Relaxed point defects in HgZnTe2 (I-42d)

Each is one defect in a periodic cell, named by the atoms that it adds and removes. Nearby atoms may have rearranged, and its site needn't be the most stable one. Unless it was free, the lattice is the bulk crystal's, which may come from another functional.

One Zn vacancy (Hg16Te32Zn15), relaxed in r2SCAN+rVV10:
63
Lattice="-12.6236 0 0 0 -12.6236 0 18.9354 18.9354 12.5121" pbc="T T T"
Zn -9.48 -9.477 0
Zn -3.165 -9.455 0
Hg 0 -6.312 0
Zn -9.459 -3.168 0
Zn -3.143 -3.147 0
Hg -6.312 0 0
Hg 0 0 0.068
Te -8.041 -7.886 1.549
Te -4.582 -4.738 1.549
Te -1.728 -7.898 1.577
Te 1.728 -4.725 1.577
Te -8.044 -1.587 1.574
Te -1.738 -1.594 1.599
Te -4.579 1.587 1.574
Te 1.738 1.594 1.599
Zn -3.145 -6.293 3.127
Zn 3.145 -6.331 3.127
Hg -6.285 -3.148 3.158
Hg 0.112 -3.073 3.23
Zn 3.119 -0.06 3.166
Zn -3.119 0.06 3.166
Hg -6.338 3.148 3.158
Hg -0.112 3.073 3.23
Te -1.572 -4.862 4.69
Te 4.719 -4.89 4.695
Te -4.706 -1.417 4.716
Te 4.706 1.417 4.716
Te -4.719 4.89 4.695
Te 1.572 4.862 4.69
Te 1.472 -1.248 4.805
Te -1.472 1.248 4.805
Hg 3.092 -3.065 6.146
Hg -3.092 3.065 6.146
Zn 0 6.312 6.242
Zn 6.312 0 6.27
Zn 6.312 6.312 6.256
Hg 3.065 3.092 6.366
Hg 9.559 9.531 6.366
Te 1.248 1.472 7.707
Te 11.376 11.152 7.707
Te 7.761 1.572 7.823
Te 4.89 4.719 7.818
Te 11.206 4.706 7.796
Te 1.417 7.917 7.796
Te 7.733 7.904 7.818
Te 4.862 11.052 7.823
Zn 12.684 3.119 9.346
Zn 12.563 9.504 9.346
Hg 9.551 12.512 9.282
Hg 3.073 12.735 9.282
Zn 6.331 3.145 9.385
Hg 3.148 6.338 9.354
Hg 9.476 6.285 9.354
Zn 6.293 9.478 9.385
Te 14.211 4.579 10.938
Te 11.036 8.044 10.938
Te 7.898 10.896 10.935
Te 14.218 10.885 10.913
Te 4.725 14.351 10.935
Te 11.029 14.362 10.913
Te 7.886 4.582 10.963
Te 4.738 8.041 10.963
Hg 12.624 12.624 12.444
